Relaxed point defects in InS (I4/mmm)

Each is one defect in a periodic cell, named by the atoms that it adds and removes. Nearby atoms may have rearranged, and its site needn't be the most stable one. Unless it was free, the lattice is the bulk crystal's, which may come from another functional.

S in place of one In atom (In23S25, charge -1), loosely relaxed in r2SCAN:
48
Lattice="7.9626 -7.9626 0 0 0 -11.2706 9.9533 1.9907 -5.6353" pbc="T T T"
S 9.637 1.706 -15.952
S 12.087 -0.166 -15.155
S 15.713 -3.799 -15.139
S 6.219 -1.741 -13.128
S 13.984 -6.008 -13.002
S 9.945 -1.956 -12.985
S 9.844 -6.088 -12.925
In 8.095 0.175 -12.76
In 8.012 -3.924 -12.689
In 4.048 0.037 -12.698
In 12.074 -3.806 -12.602
In 7.904 -0.059 -9.964
In 7.847 -4.165 -9.904
In 15.872 -4.076 -9.864
In 3.794 -0.098 -9.913
In 11.871 -0.084 -9.867
In 11.762 -4.181 -9.85
In 4.012 -3.924 -9.737
S 13.905 -5.945 -9.569
S 5.948 -2.019 -9.573
S 9.969 -2.023 -9.555
S 9.915 1.975 -9.596
S 9.945 -5.962 -9.533
S 7.957 -3.991 -7.373
S 7.931 -0.051 -7.427
S 3.99 -0.002 -7.385
S 11.958 -3.987 -7.328
S 0.015 -0.008 -7.168
In 13.961 -5.958 -7.05
S 3.972 -3.963 -7.146
In 9.938 1.959 -7.12
In 6.051 -5.965 -7.005
In 9.845 -6.045 -6.995
In 10.004 -2.011 -7.046
In 1.984 -1.899 -7.005
In 6.038 -1.895 -7.049
In 13.856 -2.113 -6.942
In 13.899 -5.93 -4.258
In 5.822 -2.182 -4.281
In 9.921 -6.03 -4.186
In 9.996 -2.01 -4.244
S 8.257 0.251 -4.186
S 8 -3.966 -3.935
S 3.987 0.049 -3.943
S 11.909 -4.013 -3.839
S 4.021 -3.941 -3.83
S 5.999 -5.992 -1.712
S 1.958 -1.954 -1.72

S in place of one In atom (In23S25, charge -3), loosely relaxed in r2SCAN:
48
Lattice="7.9626 -7.9626 0 0 0 -11.2706 9.9533 1.9907 -5.6353" pbc="T T T"
S 17.72 -5.792 -16.265
In 13.72 -1.956 -15.391
S 11.934 -0.069 -15.12
S 15.505 -3.828 -15.011
S 10.065 -5.977 -13.054
S 13.938 -6.011 -12.973
S 5.922 -2.052 -12.897
S 9.925 -1.978 -12.92
In 4.061 0.187 -12.655
In 11.939 -3.8 -12.627
In 8.119 0.368 -12.618
In 7.986 -3.704 -12.55
In 7.922 -5.312 -10.264
In 15.81 -4.14 -9.877
In 7.897 -0.445 -9.949
In 3.812 -0.224 -9.893
In 11.907 -0.229 -9.894
In 12.03 -4.081 -9.831
S 10.295 -5.955 -9.466
S 13.944 -5.941 -9.526
S 5.874 -1.993 -9.523
S 10.007 -2.036 -9.548
S 8.017 -4.073 -7.644
S 7.988 -0.004 -7.456
S 15.825 -3.903 -7.388
S 11.867 0.068 -7.383
S 7.915 -7.852 -7.32
S 11.997 -3.934 -7.254
S 4.002 0.013 -7.322
S 3.904 -3.847 -7.167
In 6.178 -5.721 -6.95
In 13.951 -5.745 -6.992
In 9.974 -5.637 -6.982
In 5.826 -1.885 -6.99
In 9.929 -1.757 -7.02
In 1.987 -1.693 -6.991
In 10.092 -6.217 -4.275
In 14.262 -6.166 -4.246
In 6.104 -2.123 -4.181
In 9.917 -2.133 -4.217
S 7.961 -7.828 -4.066
S 3.938 -3.931 -3.855
S 11.915 -3.886 -3.878
S 4.054 -0.025 -3.919
S 7.981 -3.949 -3.846
S 7.87 -0.215 -3.81
In 0.08 -0.006 -1.657
In 4.099 -3.881 -1.287
